Relaxed structures: amorphous Ta38Zr33Ti29 oxide

A learned potential made each cell by melting and quenching, and DFT then relaxed it at 0 K.

A cell of the glass, with its volume free (O68Ta12Ti9Zr10), relaxed in r2SCAN+rVV10:
99
Lattice="10.7124 0 0 0 10.7124 0 0 0 10.7124" pbc="T T T"
O 3.73 1.794 0.042
O 1.077 6.055 0.052
Zr 7.132 8.66 0.311
Ta 5.218 3.05 0.757
Zr 9.758 6.43 0.772
O 6.019 4.83 0.897
O 0.791 8.857 0.943
O 7.714 10.539 1.009
O 1.18 0.833 1.095
Ta 0.233 2.682 1.132
O 3.621 4.722 1.187
Ta 4.815 6.359 1.317
O 8.901 8.289 1.508
Ti 1.807 5.204 1.561
O 10.603 4.449 1.742
O 8.273 5.678 1.737
O 3.039 7.027 1.683
O 5.753 8.301 1.716
O 9.382 1.474 1.807
Zr 9.912 9.98 1.86
O 7.052 2.869 2.014
Zr 2.967 1.122 2.153
O 3.24 9.804 2.193
O 4.535 2.356 2.337
O 1.791 2.942 2.369
Ta 1.958 8.46 2.454
O 0.484 6.878 2.559
Ta 7.625 1.091 2.892
Ta 7.056 4.709 2.878
O 5.806 6.245 2.955
O 6.133 0.018 3.171
O 0.709 9.805 3.363
O 1.99 5.164 3.542
Ti 5.956 8.884 3.522
O 8.809 10.413 3.591
O 2.378 1.225 4.085
O 5.695 3.973 4.081
O 8.358 4.62 4.195
O 2.289 7.688 4.181
O 7.458 8.291 4.309
Zr 1.644 3.284 4.415
O 7.675 1.986 4.545
O 10.633 2.103 4.604
Ta 0.778 6.447 4.626
O 4.7 8.812 4.689
Ti 0.973 0.182 4.938
O 10.083 7.719 4.896
O 0.202 4.695 5.213
Zr 9.284 3.384 5.487
Ti 4.681 4.439 5.475
Ta 8.771 9.054 5.454
O 3.135 3.527 5.629
O 4.454 6.193 5.559
O 2.296 9.765 5.637
O 4.858 1.082 5.677
Zr 3.461 7.875 6.012
O 7.433 10.433 6.016
O 10.153 10.452 5.958
Ta 6.654 1.357 6.296
O 1.631 6.784 6.348
Ti 3.405 0.357 6.528
O 1.611 1.186 6.55
O 8.005 2.636 6.893
O 5.617 3.708 6.903
O 8.361 8.073 7.005
O 8.899 4.94 7.163
O 10.447 2.841 7.407
O 4.07 9.528 7.45
Ti 0.104 0.821 7.727
O 3.685 7.061 7.966
O 6.212 1 8.074
O 3.704 1.391 8.139
O 2.134 4.594 8.248
Ta 8.651 6.582 8.213
O 6.714 6.098 8.303
O 10.493 7.058 8.292
O 0.441 9.85 8.291
Ti 5.922 4.499 8.501
O 8.958 1.152 8.645
Ta 9.041 3.472 8.577
Zr 1.632 6.475 8.559
O 1.209 1.323 9.149
Zr 2.615 2.935 9.101
O 7.206 3.482 9.204
Ti 4.081 8.411 9.158
Ta 4.97 0.619 9.475
O 4.557 3.807 9.609
O 9.339 5.121 9.619
O 2.285 8.165 9.609
O 5.882 9.605 9.663
O 8.354 7.431 9.974
Zr 1.35 10.073 10.024
O 3.474 10.155 9.975
O 5.075 7.189 10.329
Ti 8.627 1.038 10.411
O 9.605 2.708 10.379
O 9.91 10.499 10.53
O 6.213 1.566 10.644
O 1.468 3.475 10.665

A cell of the glass, with its volume free (O70Ta12Ti9Zr11), relaxed in r2SCAN+rVV10:
102
Lattice="10.8771 0 0 0 10.8771 0 0 0 10.8771" pbc="T T T"
Ti 9.399 3.661 0.059
O 7.314 10.016 0.216
Zr 5.505 9.297 0.408
O 8.98 1.896 0.612
O 7.908 4.861 0.827
Zr 0.762 9.561 0.861
O 3.345 2.124 1.008
Ta 5.961 5.426 1.003
O 1.411 7.37 1.043
O 4.649 0.025 1.307
O 1.197 0.67 1.312
O 1.932 4.304 1.393
O 4.163 6.07 1.462
Ta 5.306 1.901 1.605
O 10.123 4.474 1.63
O 9.678 10.211 1.687
O 5.545 3.788 1.77
Ta 2.37 6.169 2.041
O 9.312 7.287 2.08
O 2.448 9.605 2.111
Ta 8.823 1.049 2.271
O 6.983 1.327 2.335
Ti 2.684 0.743 2.374
Ti 8.792 5.638 2.419
O 5.343 8.565 2.403
O 6.92 6.193 2.597
Zr 0.595 3.608 2.945
Ti 9.237 8.853 3.141
O 4.396 1.923 3.261
O 9.648 2.404 3.275
Ti 3.793 9.055 3.333
O 1.678 1.951 3.516
O 2.969 7.328 3.495
O 1.3 5.436 3.581
O 8.526 10.693 3.841
O 10.788 8.699 3.871
O 3.539 10.737 4.013
O 9.588 5.166 4.099
Zr 6.222 7.33 4.115
O 8.003 8.295 4.366
O 7.378 3.918 4.53
O 4.974 5.818 4.709
O 4.693 8.43 4.957
O 0.263 3.517 5.064
O 1.005 10.61 5.072
Zr 4.49 1.404 5.227
Ta 9.003 3.501 5.329
O 6.527 1.163 5.386
Zr 0.366 5.768 5.486
Ti 8.035 0.204 5.566
Zr 0.829 1.602 5.643
O 4.642 3.416 5.642
O 9.34 1.624 5.712
Zr 3.522 6.817 5.726
O 1.587 7.544 5.651
O 7.137 6.507 5.812
Ta 0.349 9.051 5.879
Zr 6.2 4.634 6.147
O 10.074 7.368 6.079
O 9.463 9.778 6.236
O 2.652 2.094 6.346
O 2.196 5.136 6.304
O 6.89 9.719 6.423
O 4.21 10.75 6.577
O 9.841 4.743 6.732
Zr 8.183 8.052 6.758
O 7.842 3.44 6.954
Zr 3.37 3.759 7.311
O 4.532 5.628 7.307
O 3.659 8.247 7.306
O 0.356 1.224 7.561
O 1.264 9.479 7.627
Ta 5.3 9.719 7.63
O 5.338 3.048 7.996
O 6.244 7.889 7.995
O 6.911 5.403 8.104
Ti 8.646 4.842 8.245
O 8.998 6.783 8.301
O 5.968 0.368 8.492
O 8.507 9.183 8.546
Ti 1.095 0.199 8.783
O 1.029 7.07 8.757
O 8.331 0.945 8.942
Ta 6.688 2.125 8.934
Ta 2.564 8.204 8.879
Ta 5.434 6.433 9.008
O 2.739 3.99 9.266
O 2.322 1.342 9.477
O 8.143 3.449 9.465
O 4.488 9.303 9.47
O 3.59 6.78 9.563
Ti 10.282 6.964 9.572
O 9.932 5.139 9.78
Ta 8.808 10.299 9.898
O 5.549 4.856 10.114
O 1.987 9.528 10.109
O 10.681 10.836 10.059
O 6.007 2.03 10.625
Ta 2.105 2.88 10.598
O 0.256 2.975 10.572
O 10.077 8.446 10.583
O 6.052 7.251 10.745

A cell of the glass, with its volume free (O68Ta12Ti9Zr10), relaxed in r2SCAN+rVV10:
99
Lattice="10.549 0 0 0 10.549 0 0 0 10.549" pbc="T T T"
O 3.593 0.558 0.087
Zr 0.216 2.716 0.205
O 5.823 1.679 0.437
O 7.707 10.498 0.381
O 8.994 8.447 0.454
O 7.187 6.387 0.641
Ta 5.559 10.4 0.833
Ta 0.246 8.236 0.932
O 2.436 5.505 1.117
O 2.359 8.33 1.178
O 1.186 1.507 1.395
O 4.106 3.329 1.593
O 6.793 3.967 1.56
O 9.219 1.961 1.717
O 10.499 4.212 1.691
O 6.499 8.774 1.667
O 4.783 7.013 1.976
Ta 8.193 9.764 2.13
Ti 6.735 6.966 2.197
O 10.235 9.834 2.231
O 4.211 10.009 2.261
O 0.06 6.983 2.371
Ta 8.546 3.589 2.489
O 6.633 0.427 2.575
Ta 1.271 5.327 2.657
O 8.468 5.5 2.819
Ta 3.487 8.058 2.821
Zr 0.153 1.209 3.106
Zr 5.353 3.886 3.115
O 8.181 8.035 3.123
O 2.384 6.711 3.437
O 1.995 3.95 3.706
O 6.132 5.799 3.743
Ti 3.56 0.411 3.807
O 7.124 2.97 3.789
O 8.628 0.235 3.92
O 2.127 1.583 3.859
O 9.74 3.016 3.996
Ti 9.301 6.664 4.02
O 4.555 2.197 4.095
O 2.624 9.388 4.072
O 0.199 5.539 4.357
Zr 6.62 1.029 4.545
O 4.466 7.728 4.565
O 4.127 4.624 4.694
O 5.012 10.35 4.821
Ti 2.982 3.112 4.96
O 0.286 0.254 5.073
O 8.595 5.619 5.407
Ta 5.356 6.2 5.51
O 9.36 8.083 5.463
Ta 9.217 9.914 5.718
Zr 9.995 4.134 5.852
O 2.904 0.486 6.025
Zr 3.613 8.947 6.021
O 7.402 10.393 6.073
O 6.713 7.314 6.164
O 1.342 2.76 6.253
O 6.016 1.956 6.395
O 1.773 8.42 6.525
Ti 1.272 0.851 6.614
O 9.249 2.307 6.614
O 5.913 4.708 6.553
O 0.983 5.281 6.92
O 3.511 3.507 6.997
O 4.333 7.102 7.064
Zr 8.31 6.604 7.271
O 5.06 9.484 7.404
O 9.989 10.253 7.398
Ti 6.064 0.525 7.637
Ti 5.376 3.304 7.579
O 8.956 4.656 7.609
Zr 1.211 7.173 7.935
Ta 1.948 3.98 8.061
O 9.852 7.545 8.119
O 1.838 0.636 8.367
Ta 8.803 2.667 8.414
O 7.472 8.655 8.403
O 7.658 0.878 8.454
O 4.866 1.598 8.543
O 7.005 3.32 8.501
Ta 5.636 7.862 8.524
O 6.789 6.209 8.627
O 0.239 3.345 8.655
O 2.481 5.627 8.871
O 2.663 8.457 9.044
Zr 8.927 9.881 9.321
O 4.939 4.008 9.514
O 9.702 1.363 9.616
Ti 2.261 10.099 9.709
O 2.349 3.054 9.812
O 5.433 9.331 9.846
O 4.612 6.898 9.855
Zr 6.929 4.685 10.128
O 0.849 7.031 10.143
O 0.494 9.72 10.132
O 8.753 3.791 10.244
Ti 2.892 6.771 10.427
Ta 4.15 2.512 10.463

A cell of the glass, with its volume free (O68Ta12Ti9Zr10), relaxed in r2SCAN+rVV10:
99
Lattice="10.5173 0 0 0 10.5173 0 0 0 10.5173" pbc="T T T"
Ta 9.685 3.363 0.134
Zr 3.545 8.994 0.057
O 2.895 6.711 0.157
O 7.173 6.204 0.392
O 10.267 9.578 0.422
Ta 0.649 7.74 0.749
O 7.857 2.096 0.756
Ta 8.751 0.142 0.87
O 4.897 10.143 0.988
Zr 2.563 2.261 1.127
O 9.779 4.784 1.362
O 9.433 7.477 1.412
O 2.372 4.454 1.525
O 4.621 7.752 1.465
O 5.07 4.897 1.566
O 0.536 2.717 1.742
Zr 6.117 3.148 1.739
O 2.142 8.846 1.703
Ta 3.638 5.975 1.807
O 7.505 9.641 1.908
Ti 8.058 6.448 2.045
O 4.261 2.309 2.153
O 1.359 6.614 2.306
O 7.503 4.611 2.363
Ta 5.718 9.163 2.415
O 9.506 0.649 2.62
O 2.002 0.911 2.835
Zr 0.641 4.677 2.902
O 6.757 7.389 3.009
O 7.193 2.427 3.297
O 5.468 0.355 3.43
Ta 0.291 1.638 3.446
O 9.335 5.909 3.539
Zr 2.402 8.153 3.621
O 3.547 6.359 3.668
O 9.738 3.254 3.917
O 4.652 8.534 3.939
O 0.383 8.306 4.036
O 1.799 3.032 4.091
Ti 8.029 4.207 4.103
Zr 3.479 1.357 4.343
O 6.345 5.156 4.528
Ti 6.45 1.366 4.631
O 4.974 2.769 4.732
Ti 5.602 6.99 4.817
O 2.302 9.854 4.834
O 0.843 5.188 4.991
Ti 10.154 6.58 5.214
O 0.026 0.947 5.293
O 7.837 0.434 5.386
Ti 0.624 9.44 5.532
O 7.381 2.967 5.627
O 8.646 5.337 5.689
O 6.883 7.569 5.82
O 5.025 0.49 5.881
O 9.357 8.283 5.99
O 2.782 1.933 6.096
Ta 5.673 4.027 6.122
O 1.254 7.531 6.054
Zr 1.308 3.331 6.193
O 4.746 5.765 6.265
O 4.415 8.23 6.432
Ta 8.834 1.472 6.626
O 9.815 3.226 6.874
O 4.755 3.114 7.405
Ti 8.88 4.785 7.41
O 10.255 6.014 7.365
Ta 8.03 8.223 7.4
O 0.96 9.463 7.357
Ta 4.843 9.875 7.378
O 6.946 4.523 7.534
O 2.35 4.151 7.61
O 6.781 9.556 7.642
O 9.472 0.242 7.76
Ti 4.236 6.91 7.753
O 3.15 10.415 7.932
O 1.249 1.787 8.04
O 7.598 1.984 7.994
Ta 0.743 7.629 8.02
O 2.505 6.643 8.102
Zr 3.297 1.983 8.268
O 7.496 6.672 8.31
O 9.539 8.291 8.628
O 5.169 0.9 8.851
O 4.618 8.382 8.932
O 4.825 5.641 9.047
Zr 0.738 0.185 9.091
O 8.588 4.316 9.371
Ta 6.629 5.19 9.448
Ti 6.748 1.548 9.476
Zr 2.297 4.995 9.497
O 1.598 8.715 9.604
O 0.688 3.799 9.749
O 0.559 6.466 9.828
O 3.3 3.221 9.946
O 7.566 10.496 9.915
O 6.158 3.407 10.121
O 2.432 0.684 10.34
O 9.991 1.427 10.254

A cell of the glass, with its volume free (O70Ta12Ti9Zr11), relaxed in r2SCAN+rVV10:
102
Lattice="11.0508 0 0 0 11.0508 0 0 0 11.0508" pbc="T T T"
Zr 4.244 9.106 0.071
O 3.517 4.637 0.244
Ti 9.848 10.076 0.158
O 4.703 2.473 0.403
Zr 5.773 4.352 0.385
O 0.494 3.254 0.485
O 10.364 5.934 0.639
O 1.249 7.745 0.686
Ti 8.689 2.279 0.817
O 7.328 5.77 0.778
O 5.144 10.965 0.776
O 8.161 9.777 1.214
Zr 2.467 3.148 1.27
O 5.716 7.977 1.271
O 7.259 1.09 1.37
O 9.765 0.741 1.475
Ti 10.722 4.65 1.736
O 0.107 9.864 1.659
O 3.401 9.043 1.938
O 3.216 1.329 2.025
O 9.278 3.387 2.114
O 1.459 4.853 2.131
Zr 5.268 1.591 2.278
Ta 1.588 8.672 2.262
O 5.843 3.681 2.375
O 4.095 6.423 2.712
O 1.004 1.873 2.833
Ta 10.893 0.396 2.989
O 3.391 3.707 3.155
Ta 5.353 7.939 3.189
Zr 7.907 10.849 3.188
O 1.566 7.259 3.423
O 6.504 9.465 3.363
O 10.252 5.133 3.578
Ta 2.712 5.456 3.56
O 1.559 10.424 3.564
O 6.714 1.329 3.734
Ti 2.614 0.935 3.779
O 9.7 10.016 3.866
O 9.607 1.446 4.007
O 4.372 0.725 4.124
O 6.327 6.633 4.052
Zr 5.729 4.582 4.318
Zr 9.366 3.453 4.422
O 7.518 3.781 4.599
O 4.176 8.668 4.592
O 1.381 5.261 4.958
O 3.867 5.419 5.199
Ti 10.708 6.148 5.203
O 10.382 7.853 5.171
O 1.792 1.483 5.352
O 5.06 2.955 5.436
O 7.734 10.787 5.445
Zr 6.017 0.978 5.657
Zr 9.213 9.402 5.803
O 9.247 5.273 6.039
O 10.65 3.187 6.157
O 7.914 7.972 6.397
Ta 3.898 9.04 6.409
O 4.972 10.617 6.548
O 6.16 5.203 6.593
O 2.587 7.649 6.579
Ti 1.219 2.449 6.727
Zr 2.382 5.746 6.767
O 2.602 3.589 6.928
O 0.378 5.903 7.013
O 2.409 10.083 7.183
O 10.491 10.126 7.179
O 6.524 2.129 7.319
Zr 4.742 3.614 7.339
Ta 6.704 6.881 7.279
O 5.179 7.965 7.34
Ta 10.028 4.648 7.756
O 1.052 1.195 8.139
O 3.867 5.388 8.212
O 8.528 3.669 8.287
Ta 0.918 10.192 8.304
O 4.031 1.926 8.364
O 0.313 3.488 8.625
Ti 7.143 2.658 8.978
O 7.32 6.83 9
O 0.791 8.483 9.046
O 9.948 6.012 9.072
O 5.795 3.813 9.192
O 1.555 5.887 9.629
O 6.202 1.004 9.733
Ta 0.428 2.047 9.912
Ti 3.38 5.937 9.922
O 3.373 10.54 9.892
Ta 4.164 1.195 10.025
O 3.426 7.729 10.019
O 8.59 10.846 9.998
O 0.242 11.044 10.093
Ta 0.107 7.018 10.214
O 6.174 9.099 10.185
O 9.626 2.135 10.265
O 2.334 1.95 10.523
O 5.311 6.114 10.457
O 9.8 8.414 10.636
O 7.415 3.187 10.916
Ti 6.758 7.087 10.853
Ta 6.981 10.641 10.946

A cell of the glass, with its volume free (O68Ta12Ti9Zr10), relaxed in r2SCAN+rVV10:
99
Lattice="10.6778 0 0 0 10.6778 0 0 0 10.6778" pbc="T T T"
Zr 7.165 7.64 0.026
O 9.332 0.464 0.24
Zr 4.738 4.504 0.307
O 3.426 8.132 0.365
O 8.316 3.854 0.576
O 0.64 1.653 0.743
Ta 1.88 6.776 0.736
Zr 6.04 0.669 0.828
O 0.797 5.213 0.833
O 5.642 2.679 0.999
O 1.103 8.59 1.032
O 6.789 9.442 1.163
Zr 1.575 3.439 1.351
O 3.247 5.289 1.66
O 7.735 1.546 1.837
O 2.48 10.424 1.833
Ta 9.755 1.165 1.947
Ti 7.229 3.379 1.928
O 6.01 4.824 1.901
O 7.368 7.039 1.874
O 10.284 3.08 2.362
O 4.987 0.463 2.584
O 10.549 10.261 2.581
O 2.029 7.229 2.747
O 2.601 2.293 2.808
Ti 1.359 9.161 2.822
Ti 6.794 8.723 2.923
Ti 3.439 0.661 3.285
O 1.431 4.432 3.307
O 5.412 7.736 3.336
O 8.047 4.347 3.428
O 10.182 6.199 3.497
Ta 2.942 5.706 3.631
Zr 6.539 5.991 3.552
Ti 9.931 4.409 3.659
O 9.089 1.356 3.86
O 4.686 5.083 4.005
O 7.983 7.738 4.091
O 6.929 10.108 4.105
O 2.904 9.657 4.169
O 0.492 8.726 4.625
O 0.96 0.998 4.705
O 6.409 2.035 4.731
Ti 9.641 7.454 4.708
Zr 1.874 2.9 4.799
O 3.456 7.088 4.926
Ta 7.83 0.776 5.04
O 3.662 1.636 5.028
O 10.488 3.571 5.205
O 2.634 4.76 5.373
O 6.38 6.033 5.634
O 9.118 10.012 5.777
Ta 3.172 8.729 5.886
Ta 0.289 10.452 5.889
O 9.198 6.321 5.965
Ti 5.162 1.98 6.072
Zr 4.417 5.487 6.351
O 5.209 3.654 6.518
O 8.545 1.858 6.59
O 4.696 9.413 6.573
O 1.825 9.714 6.739
O 1.717 2.673 6.82
O 6.442 0.578 6.949
Zr 10.22 3.113 7.245
Zr 7.615 6.268 7.247
O 3.042 7.118 7.292
O 0.104 0.936 7.447
O 0.382 7.644 7.5
O 8.383 4.327 7.579
O 0.358 4.947 7.726
O 4.097 1.587 7.891
O 5.437 6.447 7.91
O 3.105 4.515 7.989
O 8.366 7.966 7.959
Ti 7.955 0.865 8.142
Ta 1.552 6.236 8.226
Ta 2.642 2.724 8.534
Zr 4.998 10.42 8.477
O 9.16 10.273 8.637
Ta 9.948 8.424 8.943
O 3.36 9.138 8.857
O 8.942 2.279 9.021
O 0.687 2.827 9.097
Ti 4.431 7.405 9.208
O 5.839 8.671 9.33
O 6.005 3.837 9.375
Ta 7.807 4.046 9.427
O 6.63 0.734 9.468
O 2.107 0.898 9.498
O 7.806 5.918 9.468
Ta 0.033 0.954 9.569
O 0.685 9.759 9.594
O 2.906 6.106 9.798
O 0.698 7.087 9.779
O 4.309 0.101 10.518
O 3.037 3.316 10.468
O 5.386 6.413 10.527
O 9.12 8.061 10.552
Ta 2.548 9.818 10.554
